Relaxed structures from a DFT study of gaseous SiCl(NMe2); name: chloro(dimethylamido)silicon

They can include metastable forms and fragments. An ion may have rearranged or come apart. Learned potentials proposed many of the starting structures.

The neutral form of SiCl(NMe2) (2 C, 1 Cl, 6 H, 1 N and 1 Si atoms, singlet), relaxed in ωB97X-D3(BJ):
11
pbc="F F F"
Si 0.43 1.759 -0.974
Cl 1.635 2.672 0.492
C 0.391 -0.266 1.073
N 0.034 0.281 -0.225
C -0.815 -0.622 -0.996
H 0.931 -1.212 0.95
H -0.512 -0.465 1.662
H 1.021 0.431 1.619
H -1.749 -0.828 -0.461
H -1.063 -0.176 -1.962
H -0.303 -1.574 -1.177

The cation of SiCl(NMe2) (2 C, 1 Cl, 6 H, 1 N and 1 Si atoms, charge +1, doublet), relaxed in ωB97X-D3(BJ):
11
pbc="F F F"
Si 0.508 1.705 -0.772
Cl 1.659 2.903 0.3
C 0.387 -0.307 1.108
N 0.023 0.242 -0.211
C -0.838 -0.634 -1.03
H 0.924 -1.246 0.963
H -0.525 -0.489 1.678
H 1.021 0.389 1.656
H -1.77 -0.822 -0.494
H -1.067 -0.164 -1.988
H -0.321 -1.577 -1.211

The anion of SiCl(NMe2) (2 C, 1 Cl, 6 H, 1 N and 1 Si atoms, charge -1, doublet), relaxed in ωB97X-D3(BJ):
11
pbc="F F F"
Si -0.267 0.637 2.01
Cl -0.715 2.637 0.954
C 1.261 -0.072 -0.212
N 0.055 -0.336 0.542
C -1.05 -0.65 -0.336
H 2.081 0.16 0.473
H 1.549 -0.948 -0.816
H 1.146 0.785 -0.898
H -0.831 -1.544 -0.944
H -1.947 -0.847 0.256
H -1.282 0.178 -1.029
